Relaxed point defects in Bi7Ta3O18 (P1)

Each is one defect in a periodic cell, named by the atoms that it adds and removes. Nearby atoms may have rearranged, and its site needn't be the most stable one. Unless it was free, the lattice is the bulk crystal's, which may come from another functional.

One interstitial Co atom (Bi28CoO72Ta12, charge +3), loosely relaxed in r2SCAN:
113
Lattice="-6.6454 -7.6149 0.0366 -6.665 7.6111 0.0318 1.1453 3.7917 -16.2097" pbc="T T T"
Bi -12.071 3.746 -16.06
Bi -5.465 3.851 -16.08
Bi -8.938 1.887 -15.986
Bi -2.307 1.914 -15.976
Bi -8.907 5.672 -15.952
Bi -2.307 5.668 -16.004
O -4.434 -1.644 -15.279
O -4.432 1.583 -15.259
O -4.468 5.961 -15.251
O -4.458 9.224 -15.255
O -7.218 -0.032 -15.245
O -7.284 7.614 -15.205
O -7.837 3.785 -15.074
O -1.199 3.826 -15.117
O -9.012 1.572 -13.688
O -2.362 1.609 -13.671
O -9.013 5.99 -13.677
O -2.37 6.001 -13.715
O -10.676 3.786 -13.638
O -4.017 3.788 -13.642
Ta -4.36 -1.928 -13.187
Bi -7.494 -0.02 -13.181
Ta -11.031 1.884 -13.157
Ta -4.383 1.893 -13.167
Ta -4.377 5.686 -13.147
Bi -7.509 7.608 -13.146
O -6.239 -2.28 -13.016
O -4.766 -0.02 -12.991
O -6.264 2.241 -13.049
Bi -7.902 3.781 -12.982
Bi -1.247 3.804 -13.027
O -6.259 5.32 -13.004
O -4.798 7.596 -12.981
O -6.267 9.865 -13.035
O -3.729 -2.165 -11.396
O -10.401 2.123 -11.358
O -3.773 5.467 -11.361
O -3.851 2.119 -11.341
Bi -6.357 -3.768 -9.805
O -1.351 2.288 -9.793
O -7.977 -2.277 -9.74
O -9.432 -0.007 -9.702
O -2.828 -0.008 -9.748
O -7.96 2.251 -9.736
O -7.971 5.355 -9.684
Bi -6.721 0.056 -9.565
Bi -6.344 3.842 -9.633
Bi -6.665 7.538 -9.551
Ta -3.214 -1.91 -9.528
Ta -9.855 1.902 -9.504
Ta -3.185 1.895 -9.524
Ta -3.218 5.72 -9.475
O -5.219 -1.631 -9.151
O -11.835 1.555 -9.063
O -5.203 5.982 -9.061
O -5.216 1.609 -8.975
O -10.188 3.793 -9.039
O -3.55 3.8 -9.028
O -6.457 -3.851 -7.724
O -3.095 -1.629 -7.491
O -6.949 0.036 -7.479
O -9.678 1.624 -7.451
O -3.062 1.617 -7.464
O -6.655 3.756 -7.53
O -6.996 7.683 -7.474
O -9.61 -1.644 -7.432
Bi -2.091 3.832 -6.765
Bi -5.432 -1.909 -6.729
Bi -12.119 1.858 -6.722
Bi -5.316 1.837 -6.65
Bi -8.619 3.753 -6.573
Bi -2.183 -0.086 -6.246
Bi -8.831 0.047 -6.21
Bi -5.425 5.639 -6.216
O -4.144 3.788 -5.773
O -4.874 -3.781 -5.501
O -4.481 -0.057 -5.513
O -11.09 -0.016 -5.438
O -7.71 5.414 -5.372
O -7.455 -2.404 -5.271
O -7.725 2.225 -5.276
O -0.782 2.406 -5.32
Co -6.462 -3.801 -4.403
O -5.588 5.371 -3.859
O -7.138 7.624 -3.794
O -7.136 -0.018 -3.7
O -5.584 2.177 -3.519
O -5.66 -5.201 -3.354
O -2.863 1.507 -3.4
O -5.678 -2.407 -3.338
O -9.527 -1.51 -3.288
O -2.767 -1.54 -3.283
Bi -4.498 -0.018 -3.3
Ta -7.527 1.903 -3.289
Bi -4.063 3.767 -3.35
Ta -7.537 5.713 -3.31
Bi -3.867 -3.808 -3.178
Ta -7.656 -1.782 -3.156
Bi -11.113 0.06 -3.222
O -9.473 1.55 -3.195
Ta -0.986 1.759 -3.24
O -7.913 -3.816 -3.08
O -7.852 3.816 -2.891
O -7.076 6.065 -1.479
O -7.302 1.56 -1.356
O -7.439 -6.11 -1.335
O -7.467 -1.552 -1.29
O -4.374 3.834 -1.086
O -4.228 -3.786 -1.011
O -4.539 0.005 -0.695
O -11.158 0 -0.633
Bi -6.499 -3.815 -0.332
Bi -6.543 3.789 -0.348

One interstitial Co atom (Bi28CoO72Ta12, charge +1, atomic moments summing to 2 μB), loosely relaxed in r2SCAN:
113
Lattice="-6.6454 -7.6149 0.0366 -6.665 7.6111 0.0318 1.1453 3.7917 -16.2097" pbc="T T T"
Bi -5.455 3.794 -16.162
Bi -9.011 1.871 -15.986
Bi -2.317 1.876 -16.008
Bi -12.14 3.795 -16.016
Bi -8.983 5.667 -15.993
Bi -2.301 5.705 -15.986
O -4.441 -1.635 -15.24
O -7.28 -0.011 -15.194
O -4.453 1.584 -15.225
O -4.471 5.969 -15.229
O -7.3 7.586 -15.214
O -4.451 9.192 -15.233
O -7.885 3.794 -15.1
O -1.216 3.81 -15.083
O -9.026 1.587 -13.654
O -2.373 1.587 -13.671
O -9.024 5.982 -13.693
O -2.382 5.998 -13.671
O -10.675 3.782 -13.593
O -4.029 3.787 -13.606
Ta -4.392 1.884 -13.177
Ta -4.399 5.685 -13.175
Bi -7.536 7.582 -13.15
Ta -4.364 -1.928 -13.137
Bi -7.514 0.001 -13.136
Ta -11.052 1.88 -13.143
O -6.246 -2.298 -12.967
O -4.798 -0.021 -12.956
O -6.278 2.24 -13.024
Bi -7.924 3.784 -13.002
Bi -1.258 3.791 -12.995
O -6.279 5.323 -13.011
O -4.817 7.592 -12.96
O -6.282 9.865 -13.037
O -3.688 -2.138 -11.384
O -3.793 2.107 -11.355
O -3.793 5.476 -11.353
O -10.453 2.106 -11.328
O -2.775 0 -9.77
O -9.461 -0.005 -9.737
O -7.988 2.311 -9.66
O -1.315 2.282 -9.674
Bi -6.308 3.846 -9.67
Bi -6.232 -3.741 -9.628
O -7.971 -2.281 -9.591
O -7.97 5.333 -9.614
Ta -3.208 -1.883 -9.452
Bi -6.659 -0.021 -9.493
Ta -9.834 1.9 -9.497
Ta -3.172 1.903 -9.526
Ta -3.202 5.713 -9.516
Bi -6.717 7.608 -9.516
O -5.211 -1.621 -9.178
O -10.275 3.803 -9.081
O -3.595 3.801 -9.102
O -11.858 1.581 -8.97
O -5.196 1.578 -9.005
O -5.229 5.988 -9.02
O -6.347 3.77 -7.574
O -6.333 -3.844 -7.54
O -3.078 -1.587 -7.488
O -9.759 1.606 -7.458
O -3.107 1.593 -7.474
O -9.778 -1.603 -7.444
O -6.912 0.06 -7.424
O -6.941 7.663 -7.447
Bi -11.927 1.857 -6.665
Bi -5.28 1.877 -6.687
Bi -2.031 3.803 -6.709
Bi -8.71 3.797 -6.647
Bi -5.212 5.666 -6.619
Bi -5.41 -2.038 -6.19
Bi -2.148 -0.039 -6.185
Bi -8.755 0.027 -6.129
O -4.1 3.843 -5.813
O -10.769 3.772 -5.725
O -4.381 -0.05 -5.436
O -11.021 -0.037 -5.424
O -7.808 -2.245 -5.333
O -7.945 2.255 -5.259
O -1.228 2.295 -5.281
O -7.963 5.351 -5.242
O -5.618 -2.266 -3.878
O -7.229 0.003 -3.829
O -0.577 0.002 -3.738
O -5.663 2.229 -3.627
O -5.668 5.328 -3.562
O -5.629 -5.365 -3.455
Ta -0.897 1.982 -3.396
Bi -4.02 -3.809 -3.287
Ta -7.623 -1.892 -3.315
Bi -4.627 0.03 -3.263
Ta -7.624 1.88 -3.32
Bi -4.1 3.749 -3.339
Ta -7.566 5.626 -3.346
Bi -11.167 0.002 -3.209
O -9.48 -1.518 -3.12
O -9.528 1.519 -3.058
O -2.9 1.527 -3.102
O -2.898 -1.548 -3.036
O -7.893 -3.776 -2.841
O -7.932 3.774 -2.824
Co -1.927 -0.003 -2.096
O -7.022 -1.548 -1.496
O -7.206 1.545 -1.392
O -7.378 -6.063 -1.295
O -7.325 6.054 -1.322
O -4.383 -3.764 -1.052
O -4.393 3.8 -1.066
O -11.208 -0.022 -0.628
O -4.49 0.014 -0.625
Bi -6.57 -3.822 -0.353
Bi -6.602 3.769 -0.383

One interstitial Co atom (Bi28CoO72Ta12, charge +2, atomic moments summing to 2.9 μB), loosely relaxed in r2SCAN:
113
Lattice="-6.6454 -7.6149 0.0366 -6.665 7.6111 0.0318 1.1453 3.7917 -16.2097" pbc="T T T"
Bi -12.113 3.768 -16.08
Bi -5.496 3.834 -16.095
Bi -8.972 1.886 -15.997
Bi -2.344 1.902 -15.981
Bi -8.943 5.679 -15.957
Bi -2.325 5.672 -16.02
O -4.452 -1.65 -15.249
O -7.265 -0.02 -15.235
O -4.448 1.585 -15.234
O -4.46 5.984 -15.244
O -7.304 7.604 -15.203
O -4.456 9.208 -15.241
O -7.871 3.785 -15.078
O -1.235 3.818 -15.115
O -9.02 1.584 -13.68
O -2.375 1.602 -13.672
O -9.028 5.989 -13.671
O -2.372 5.993 -13.725
O -10.681 3.786 -13.609
O -4.024 3.788 -13.629
Ta -4.388 -1.925 -13.195
Bi -7.526 -0.015 -13.17
Ta -11.052 1.883 -13.169
Ta -4.402 1.893 -13.17
Ta -4.387 5.688 -13.157
Bi -7.531 7.603 -13.145
O -6.258 -2.291 -13.005
O -4.791 -0.021 -12.966
O -6.28 2.247 -13.032
Bi -7.921 3.78 -12.981
Bi -1.274 3.802 -13.021
O -6.268 5.32 -12.997
O -4.81 7.598 -12.961
O -6.282 9.867 -13.035
O -3.734 -2.162 -11.392
O -10.402 2.124 -11.357
O -3.736 5.472 -11.386
O -3.835 2.115 -11.346
O -9.392 -0.005 -9.751
O -2.793 -0.004 -9.789
Bi -6.337 -3.769 -9.73
O -7.953 -2.284 -9.709
O -7.925 2.247 -9.721
O -1.332 2.303 -9.749
O -7.935 5.363 -9.683
Ta -3.162 -1.909 -9.564
Bi -6.707 0.054 -9.57
Bi -6.258 3.854 -9.615
Bi -6.662 7.541 -9.551
Ta -9.805 1.904 -9.537
Ta -3.171 1.896 -9.53
Ta -3.205 5.73 -9.489
O -5.179 -1.622 -9.111
O -10.157 3.796 -9.056
O -3.581 3.806 -9.083
O -5.193 5.992 -9.134
O -11.803 1.54 -9.042
O -5.202 1.609 -8.985
O -6.381 -3.849 -7.64
O -9.627 -1.621 -7.472
O -3.064 -1.578 -7.515
O -6.914 0.046 -7.485
O -9.698 1.571 -7.47
O -3.08 1.609 -7.488
O -6.557 3.756 -7.521
O -6.94 7.669 -7.478
Bi -5.219 -1.875 -6.78
Bi -11.932 1.791 -6.779
Bi -5.301 1.857 -6.656
Bi -2.115 3.839 -6.745
Bi -8.662 3.752 -6.59
Bi -8.772 -0.033 -6.176
Bi -2.112 -0.011 -6.209
Bi -5.457 5.61 -6.163
O -4.147 3.779 -5.788
O -4.407 -3.771 -5.7
O -4.402 -0.042 -5.52
O -11.036 -0.04 -5.436
O -7.769 5.413 -5.367
O -7.8 2.235 -5.261
O -1.02 2.413 -5.265
O -7.75 -2.362 -5.22
Co -6.313 -3.773 -4.818
O -5.62 5.353 -3.879
O -0.537 0.023 -3.81
O -7.205 -0.027 -3.686
O -5.645 -5.275 -3.464
O -5.692 -2.383 -3.466
O -5.614 2.175 -3.532
Bi -4.533 -0.037 -3.298
O -2.886 1.499 -3.275
Ta -0.991 1.844 -3.251
Ta -7.557 1.881 -3.293
Bi -4.058 3.743 -3.319
Ta -7.574 5.726 -3.301
Bi -3.918 -3.815 -3.187
Ta -7.684 -1.862 -3.159
O -2.795 -1.54 -3.226
Bi -11.149 0.081 -3.204
O -9.556 -1.508 -3.127
O -9.505 1.554 -3.125
O -7.863 3.817 -2.881
O -7.994 -3.82 -2.799
O -7.074 6.062 -1.472
O -7.338 -6.092 -1.329
O -7.354 -1.559 -1.28
O -7.3 1.579 -1.337
O -4.415 3.826 -1.09
O -4.302 -3.793 -1.003
O -4.556 -0.002 -0.687
O -11.183 0.007 -0.621
Bi -6.566 -3.815 -0.36
Bi -6.589 3.774 -0.371

One interstitial Co atom (Bi28CoO72Ta12, charge +4, atomic moments summing to 0.9 μB), loosely relaxed in r2SCAN:
113
Lattice="-6.6454 -7.6149 0.0366 -6.665 7.6111 0.0318 1.1453 3.7917 -16.2097" pbc="T T T"
Bi -5.455 3.859 -16.073
Bi -8.932 1.882 -15.984
Bi -2.293 1.918 -15.97
Bi -12.057 3.731 -16.036
Bi -2.295 5.675 -16.007
Bi -8.894 5.663 -15.946
O -4.429 -1.646 -15.275
O -4.427 1.584 -15.259
O -4.469 5.958 -15.255
O -4.459 9.222 -15.256
O -7.216 -0.027 -15.24
O -7.284 7.612 -15.203
O -7.832 3.786 -15.074
O -1.203 3.822 -15.118
O -9.013 1.572 -13.684
O -2.36 1.613 -13.672
O -4.021 3.789 -13.65
O -9.01 5.983 -13.674
O -2.37 6.001 -13.719
O -10.676 3.784 -13.641
Ta -4.358 -1.927 -13.182
Bi -7.493 -0.02 -13.169
Ta -11.029 1.882 -13.154
Ta -4.382 1.894 -13.163
Ta -4.376 5.685 -13.149
Bi -7.511 7.609 -13.139
O -6.236 -2.282 -13.016
O -4.759 -0.02 -12.988
O -6.262 2.239 -13.043
Bi -7.895 3.78 -12.977
Bi -1.244 3.802 -13.022
O -6.256 5.321 -12.998
O -4.794 7.595 -12.981
O -6.264 9.865 -13.039
O -3.733 -2.17 -11.384
O -3.777 5.461 -11.354
O -10.408 2.127 -11.346
O -3.852 2.128 -11.333
Bi -6.36 -3.766 -9.813
O -1.338 2.284 -9.804
O -7.969 -2.269 -9.743
O -9.419 -0.006 -9.691
O -2.814 -0.008 -9.739
O -7.948 2.251 -9.728
O -7.959 5.362 -9.683
Bi -6.712 0.061 -9.592
Bi -6.331 3.846 -9.637
Bi -6.665 7.524 -9.563
Ta -3.203 -1.912 -9.53
Ta -9.836 1.91 -9.512
Ta -3.173 1.894 -9.529
Ta -3.215 5.726 -9.488
O -5.213 -1.62 -9.137
O -11.826 1.538 -9.044
O -5.213 1.62 -8.961
O -10.176 3.793 -9.029
O -3.523 3.803 -9.01
O -5.203 5.975 -9.049
O -6.462 -3.849 -7.731
O -3.085 -1.629 -7.487
O -6.929 0.001 -7.48
O -3.051 1.624 -7.463
O -6.662 3.754 -7.523
O -6.975 7.714 -7.478
O -9.602 -1.649 -7.43
O -9.687 1.619 -7.446
Bi -5.45 -1.862 -6.773
Bi -12.127 1.808 -6.783
Bi -2.123 3.847 -6.797
Bi -5.302 1.855 -6.64
Bi -8.61 3.754 -6.572
Bi -2.202 -0.082 -6.243
Bi -8.839 0.05 -6.205
Bi -5.439 5.635 -6.223
O -4.162 3.793 -5.789
O -4.953 -3.816 -5.458
O -4.48 -0.065 -5.529
O -11.113 0.012 -5.47
O -7.709 5.419 -5.378
O -7.43 -2.413 -5.278
O -7.71 2.219 -5.289
O -0.755 2.436 -5.296
Co -6.444 -3.82 -4.44
O -5.594 5.379 -3.855
O -7.145 7.628 -3.782
O -7.144 -0.016 -3.709
O -5.588 2.178 -3.509
O -2.874 1.501 -3.404
O -5.677 -5.201 -3.347
O -5.717 -2.451 -3.345
O -9.544 -1.501 -3.321
O -2.775 -1.541 -3.281
Bi -4.504 -0.024 -3.299
Ta -7.525 1.899 -3.287
Bi -4.076 3.775 -3.344
Ta -7.54 5.713 -3.304
Bi -11.128 0.072 -3.232
O -9.492 1.572 -3.208
Ta -1.001 1.739 -3.192
O -7.898 -3.817 -3.1
Bi -3.834 -3.819 -3.142
Ta -7.677 -1.762 -3.147
O -7.87 3.814 -2.905
O -7.089 6.066 -1.475
O -7.319 1.552 -1.361
O -7.466 -6.114 -1.307
O -7.489 -1.548 -1.289
O -4.373 3.845 -1.091
O -4.207 -3.794 -1.019
O -11.158 -0.006 -0.653
O -4.534 0.007 -0.715
Bi -6.496 -3.815 -0.313
Bi -6.55 3.79 -0.344

One interstitial N atom (Bi28NO72Ta12, charge -3), loosely relaxed in r2SCAN:
113
Lattice="-6.6454 -7.6149 0.0366 -6.665 7.6111 0.0318 1.1453 3.7917 -16.2097" pbc="T T T"
Bi -8.953 1.911 -16.052
Bi -5.538 3.835 -16.094
Bi -5.436 -3.708 -16.012
Bi -2.331 1.934 -16.025
Bi -8.958 5.716 -16.029
Bi -2.326 5.691 -16.045
O -4.399 -1.674 -15.277
O -7.27 0.015 -15.247
O -4.393 1.626 -15.246
O -4.426 6.032 -15.23
O -7.25 7.637 -15.208
O -4.397 9.232 -15.232
O -7.881 3.816 -15.12
O -1.255 3.835 -15.14
O -8.966 6.021 -13.787
O -2.297 1.64 -13.705
O -2.335 6.013 -13.703
O -8.987 1.542 -13.636
O -3.994 3.815 -13.635
O -10.548 3.801 -13.508
O -6.16 -2.296 -13.322
Bi -7.447 -0.007 -13.18
Ta -10.983 1.878 -13.163
Ta -4.333 1.911 -13.183
Bi -7.512 7.623 -13.153
O -6.211 2.174 -13.08
Ta -4.344 5.696 -13.143
O -6.222 9.894 -13.111
O -4.551 -0.015 -13.024
Bi -7.947 3.856 -12.986
Bi -1.127 3.881 -13.041
O -6.242 5.35 -12.992
O -4.79 7.606 -12.957
Ta -4.231 -1.93 -12.92
O -9.394 5.311 -11.513
O -3.784 2.152 -11.36
O -3.72 5.478 -11.384
O -10.465 2.091 -11.322
O -4.952 -1.84 -11.081
O -9.472 0.003 -9.78
O -2.943 -0.009 -9.757
Ta -3.354 -1.907 -9.685
O -1.366 2.232 -9.661
Bi -6.222 -3.652 -9.589
O -7.994 -2.262 -9.65
O -8.041 2.39 -9.639
Bi -6.393 3.984 -9.603
Bi -6.565 -0.156 -9.515
Ta -9.839 1.88 -9.489
Ta -3.205 1.929 -9.506
Bi -6.776 7.575 -9.461
Ta -3.241 5.744 -9.434
O -7.991 5.436 -9.277
O -5.234 6.028 -9.178
O -10.325 3.806 -9.127
O -3.617 3.825 -9.091
O -5.217 1.579 -8.983
O -11.855 1.542 -8.928
N -5.252 -1.707 -8.728
O -6.41 -3.922 -7.455
O -9.693 -1.543 -7.466
O -3.11 1.636 -7.459
O -6.339 3.787 -7.521
O -3.1 -1.63 -7.374
O -6.953 0.117 -7.421
O -9.753 1.596 -7.448
O -6.94 7.716 -7.386
Bi -11.938 1.846 -6.679
Bi -5.346 1.863 -6.731
Bi -8.723 3.889 -6.693
Bi -2.082 3.829 -6.592
Bi -5.25 -1.951 -6.536
Bi -2.171 -0.012 -6.16
Bi -8.78 -0.01 -6.128
Bi -5.47 5.599 -6.09
O -10.748 3.786 -5.773
O -4.161 3.82 -5.717
O -4.371 0.043 -5.422
O -10.992 -0.104 -5.324
O -7.807 5.385 -5.296
O -7.889 2.324 -5.187
O -1.376 2.336 -5.15
O -8.094 -2.223 -5.1
O -0.617 0.041 -3.778
O -5.656 5.357 -3.805
O -7.282 0.014 -3.661
O -5.701 -5.329 -3.459
O -5.659 2.23 -3.452
O -5.739 -2.266 -3.436
Bi -4.138 -3.786 -3.326
Ta -7.631 1.929 -3.303
Ta -0.981 1.91 -3.276
Bi -4.045 3.749 -3.289
Ta -7.661 -1.891 -3.184
O -2.853 -1.511 -3.156
Bi -4.561 0.047 -3.223
Ta -7.639 5.749 -3.231
Bi -11.145 0.026 -3.116
O -2.918 1.546 -2.951
O -9.549 1.556 -3.023
O -9.579 -1.521 -2.814
O -7.906 3.847 -2.79
O -7.974 -3.797 -2.713
O -7.117 6.111 -1.422
O -7.295 -6.04 -1.268
O -7.303 1.619 -1.285
O -7.327 -1.529 -1.245
O -4.332 -3.749 -1.064
O -4.391 3.848 -1.07
O -4.559 0.027 -0.66
O -11.196 0.013 -0.599
Bi -6.543 -3.836 -0.356
Bi -6.585 3.792 -0.381

One interstitial N atom (Bi28NO72Ta12, charge -1), loosely relaxed in r2SCAN:
113
Lattice="-6.6454 -7.6149 0.0366 -6.665 7.6111 0.0318 1.1453 3.7917 -16.2097" pbc="T T T"
Bi -5.522 3.801 -16.157
Bi 1.124 3.797 -16.184
Bi -2.426 1.874 -15.951
Bi -9.08 1.888 -15.891
Bi -9.05 5.679 -15.885
Bi -2.386 5.694 -15.92
O -4.538 -1.651 -15.198
O -4.506 1.6 -15.193
O -4.524 5.955 -15.208
O -7.379 7.573 -15.166
O -4.524 9.197 -15.213
O -7.38 0.022 -15.143
O -1.324 3.837 -15.05
O -7.97 3.811 -15.044
O -2.446 6.011 -13.651
O -9.131 1.619 -13.567
O -2.458 1.581 -13.648
O -10.796 3.792 -13.552
O -4.102 3.79 -13.58
O -9.126 6.02 -13.64
Ta -4.451 -1.924 -13.101
Bi -7.588 0.04 -13.07
Ta -11.177 1.9 -13.092
Ta -4.459 1.894 -13.136
Ta -4.458 5.687 -13.102
Bi -7.588 7.612 -13.109
O -6.429 9.847 -13.094
O -6.35 2.25 -13.028
Bi -1.341 3.821 -12.958
O -4.917 7.588 -12.96
O -6.335 -2.286 -12.895
O -4.892 -0.012 -12.922
Bi -7.984 3.781 -12.905
O -6.335 5.328 -12.918
O -3.769 -2.128 -11.345
O -10.799 2.098 -11.273
O -3.841 2.106 -11.328
O -3.799 5.466 -11.344
O -8.263 2.219 -10.737
O -2.775 -0.003 -9.793
O -7.974 -2.313 -9.651
O -9.506 -0.022 -9.746
O -1.3 2.307 -9.709
Bi -6.214 -3.678 -9.624
Bi -6.228 3.894 -9.565
O -7.96 5.331 -9.577
Ta -9.84 1.896 -9.508
Ta -3.135 1.9 -9.499
Bi -6.629 7.59 -9.477
Ta -3.2 -1.872 -9.427
Bi -6.669 0.101 -9.446
Ta -3.194 5.726 -9.432
N -7.814 2.18 -9.309
O -10.218 3.792 -9.076
O -3.6 3.791 -9.076
O -5.209 5.981 -9.065
O -5.183 -1.654 -9.049
O -11.803 1.54 -8.887
O -5.112 1.545 -8.928
O -6.309 -3.847 -7.527
O -3.038 -1.57 -7.471
O -3.008 1.597 -7.471
O -6.256 3.783 -7.452
O -9.647 -1.597 -7.447
O -9.721 1.61 -7.403
O -6.892 7.663 -7.406
O -6.821 0.008 -7.344
Bi -8.633 3.751 -6.689
Bi -1.975 3.795 -6.686
Bi -11.896 1.846 -6.611
Bi -5.242 1.858 -6.611
Bi -5.327 -2.012 -6.261
Bi -2.074 -0.025 -6.176
Bi -5.375 5.573 -6.175
Bi -8.734 -0.021 -6.146
O -10.664 3.791 -5.673
O -4.014 3.795 -5.68
O -10.998 -0.033 -5.381
O -4.335 -0.046 -5.42
O -7.7 5.368 -5.355
O -7.699 -2.246 -5.347
O -7.719 2.269 -5.315
O -1.131 2.287 -5.291
O -5.535 -2.266 -3.848
O -7.109 -0.004 -3.796
O -5.541 5.343 -3.841
O -7.126 7.612 -3.777
O -5.535 -5.414 -3.563
O -5.528 2.194 -3.613
Ta -7.507 1.882 -3.361
Ta -0.864 1.885 -3.377
Bi -4.029 -3.839 -3.323
Ta -7.523 -1.906 -3.33
Bi -4.012 3.752 -3.297
Ta -7.546 5.704 -3.332
O -9.389 -1.523 -3.2
O -2.742 -1.527 -3.235
Bi -11.08 0.035 -3.205
Bi -4.439 0.026 -3.24
O -9.419 1.517 -3.207
O -2.78 1.515 -3.169
O -7.783 -3.805 -2.855
O -7.791 3.801 -2.887
O -7.034 -1.566 -1.471
O -7.06 6.033 -1.471
O -7.199 -6.034 -1.371
O -7.181 1.56 -1.416
O -4.484 -3.743 -1.038
O -4.488 3.84 -1.047
O -4.57 0.002 -0.579
O -11.244 0.002 -0.539
Bi -6.638 -3.838 -0.364
Bi -6.629 3.785 -0.365

One interstitial N atom (Bi28NO72Ta12, charge +1, atomic moments summing to 1.5 μB), loosely relaxed in r2SCAN:
113
Lattice="-6.6454 -7.6149 0.0366 -6.665 7.6111 0.0318 1.1453 3.7917 -16.2097" pbc="T T T"
Bi -5.554 3.795 -16.155
Bi -5.417 11.165 -15.952
Bi -9.027 1.798 -15.905
Bi -2.41 1.912 -15.918
Bi -9.051 5.652 -15.894
Bi -2.447 5.641 -15.843
O -4.539 -1.68 -15.219
O -4.56 1.568 -15.188
O -7.403 7.592 -15.162
O -4.576 9.21 -15.207
O -7.35 -0.037 -15.127
O -4.651 5.937 -15.146
O -7.965 3.78 -15.002
O -1.33 3.807 -14.946
O -9.119 5.958 -13.657
O -9.157 1.513 -13.645
O -2.493 1.575 -13.63
O -10.86 3.75 -13.639
O -4.179 3.763 -13.6
O -2.498 5.98 -13.555
Ta -4.472 -1.949 -13.13
Bi -7.603 -0.035 -13.057
Ta -11.142 1.845 -13.06
Ta -4.502 1.878 -13.101
Ta -4.513 5.646 -13.093
Bi -7.635 7.599 -13.1
O -6.351 -2.3 -12.867
O -4.89 -0.045 -12.92
O -6.39 2.212 -12.943
Bi -8.008 3.781 -12.899
Bi -1.353 3.784 -12.869
O -4.919 7.572 -12.885
O -6.387 9.824 -12.949
O -6.392 5.301 -12.842
O -3.73 -2.203 -11.407
O -3.895 2.127 -11.318
O -10.474 2.165 -11.332
O -3.848 5.384 -11.328
O -9.465 -0.003 -9.842
O -2.803 -0.002 -9.824
O -7.959 2.319 -9.75
O -1.327 2.316 -9.779
Bi -6.215 -3.71 -9.7
O -7.962 -2.285 -9.688
O -7.951 5.336 -9.676
Bi -6.222 3.886 -9.635
Bi -6.639 7.568 -9.551
Ta -3.182 -1.892 -9.492
Bi -6.624 -0.012 -9.507
Ta -9.781 1.905 -9.489
Ta -3.142 1.9 -9.502
Ta -3.203 5.744 -9.496
O -5.189 -1.618 -9.194
O -10.234 3.8 -9.075
O -5.196 6.003 -9.084
O -11.828 1.568 -9.034
O -5.188 1.582 -8.976
O -3.564 3.81 -9.048
O -6.331 -3.848 -7.621
O -9.613 -1.585 -7.485
O -3.011 -1.6 -7.535
O -9.659 1.571 -7.521
O -3.04 1.598 -7.507
O -6.376 3.743 -7.537
O -6.909 7.706 -7.476
O -6.873 0.097 -7.417
Bi -11.998 1.84 -6.765
Bi -2.055 3.921 -6.817
Bi -5.351 1.833 -6.686
Bi -8.657 3.795 -6.644
Bi -2.14 -0.056 -6.266
Bi -5.388 -2.082 -6.156
Bi -8.757 0.006 -6.159
Bi -5.396 5.605 -6.195
O -3.997 3.867 -5.686
O -0.783 2.339 -5.567
O -10.701 3.769 -5.607
O -4.401 -0.102 -5.473
O -7.692 -2.212 -5.392
O -11.04 -0.035 -5.413
O -7.698 5.386 -5.382
O -7.68 2.253 -5.343
O -5.541 5.367 -3.881
O -5.541 -2.266 -3.84
O -7.098 -0.006 -3.769
O -7.093 7.641 -3.832
O -2.756 1.593 -3.717
Ta -0.824 1.963 -3.737
O -5.533 2.204 -3.593
Ta -7.507 1.885 -3.384
Bi -4.016 3.768 -3.353
O -5.557 -5.39 -3.329
Bi -3.986 -3.829 -3.279
Ta -7.54 -1.903 -3.335
O -2.718 -1.511 -3.286
Bi -4.368 0.084 -3.315
O -9.431 1.54 -3.272
Ta -7.518 5.734 -3.326
O -9.397 -1.515 -3.224
Bi -11.083 0.028 -3.23
O -7.85 -3.829 -3.018
O -7.788 3.813 -2.922
O -7.082 -1.655 -1.451
O -0.901 1.442 -1.538
O -7.007 6.004 -1.479
O -7.233 1.567 -1.408
N -2.019 0.83 -1.299
O -4.44 -3.714 -0.979
O -4.487 3.796 -0.989
O -11.229 -0.057 -0.515
O -4.621 0.003 -0.526
Bi -6.665 3.703 -0.409
Bi -6.576 -3.764 -0.312
